Relaxed surfaces of InGa2AlO6 (P-1)

Miller indices refer to the conventional cell with roughly a = 6.2 Å, b = 6.4 Å, c = 6.6 Å, alpha = 71.9°, beta = 61.9°, gamma = 75.7°. A slab's termination, or an adsorbate's site, needn't be the most stable one. Unless it was free, the lattice is the bulk crystal's, which may come from another functional.

A (010) slab (4 Al, 8 Ga, 4 In and 24 O atoms), relaxed in r2SCAN+rVV10:
40
Lattice="6.2286 0 0 -3.1102 5.8231 0 0 0 24.6486" pbc="T T F"
O 1.808 1.291 7.317
O 4.53 1.302 7.303
O -1.373 4.586 7.305
O 1.482 4.582 7.263
In 0.047 0.077 7.465
Al 0.066 5.818 7.619
Ga 1.655 2.951 8.129
Ga -1.549 2.945 8.153
O 0.061 2.845 9.049
O 3.157 3.037 9.257
O 0.091 5.719 9.441
O 0.029 0.102 9.572
Ga 1.641 0.018 10.429
Ga 4.699 0.02 10.545
In 0.077 2.803 11.145
Al 3.165 2.903 11.188
O 1.811 1.61 11.298
O 4.547 1.657 11.325
O -1.6 4.229 11.326
O 1.731 4.235 11.448
O 3.097 3.069 13.2
O 0.2 3.076 13.323
O 0.282 5.648 13.323
O 3.018 5.695 13.351
Al 1.663 4.402 13.46
In -1.477 4.502 13.503
Ga 3.24 1.462 14.103
Ga 0.069 1.464 14.22
O 1.681 1.379 15.076
O 4.738 1.585 15.208
O 1.671 4.268 15.391
O -1.461 4.46 15.599
Ga 0.149 4.36 16.496
Ga 3.174 4.353 16.52
Al 4.763 1.487 17.029
In 1.663 1.405 17.183
O -0.097 0.191 17.332
O 3.409 0.18 17.345
O -0.027 2.719 17.344
O 3.346 2.723 17.385

A (010) slab (6 Al, 12 Ga, 6 In and 36 O atoms), relaxed in r2SCAN+rVV10 with the first 22 atoms held:
60
Lattice="6.2286 0 0 -3.1102 5.8231 0 0 0 30.6613" pbc="T T F"
O 1.715 4.24 11.466
O 3.114 3.064 13.183
O 0.184 3.077 13.347
Al 1.671 4.426 13.439
In -1.481 4.555 13.45
O 0.292 5.677 13.38
O 3.01 5.738 13.371
Ga 3.258 1.494 14.171
Ga 0.04 1.484 14.304
O 1.681 1.412 15.114
O 4.724 1.614 15.325
O 1.711 4.243 15.336
O -1.475 4.446 15.547
Ga 0.167 4.374 16.357
Ga 3.177 4.363 16.491
In 1.688 1.302 17.212
Al 4.765 1.432 17.223
O 3.426 0.119 17.29
O -0.085 0.181 17.281
O 0.023 2.781 17.314
O 3.322 2.793 17.479
O 4.721 1.617 19.195
O 1.799 1.282 7.317
O 4.525 1.295 7.303
O -1.377 4.574 7.302
O 1.475 4.57 7.253
In 0.04 0.064 7.449
Al 0.061 5.81 7.609
Ga 1.644 2.944 8.135
Ga -1.552 2.936 8.164
O 0.056 2.839 9.066
O 3.148 3.032 9.261
O 0.089 5.709 9.426
O 0.021 0.086 9.554
Ga 1.637 0.017 10.399
Ga 4.694 0.01 10.528
In 0.071 2.781 11.174
Al 3.162 2.886 11.195
O 1.807 1.597 11.286
O 4.541 1.645 11.306
O -1.602 4.231 11.308
O 1.809 1.627 19.354
O 1.894 4.213 19.355
O -1.6 4.26 19.376
Al 3.274 2.972 19.467
In 0.135 3.077 19.488
Ga 4.851 0.024 20.133
Ga 1.68 0.018 20.263
O 0.186 5.772 21.107
O 0.117 0.149 21.235
O 3.288 2.825 21.401
O 0.151 3.019 21.595
Ga -1.437 2.914 22.527
Ga 1.759 2.922 22.497
Al 0.146 0.048 23.053
In 0.167 5.794 23.213
O -1.593 4.575 23.344
O 1.584 1.284 23.359
O 4.96 1.288 23.408
O 1.911 4.562 23.358
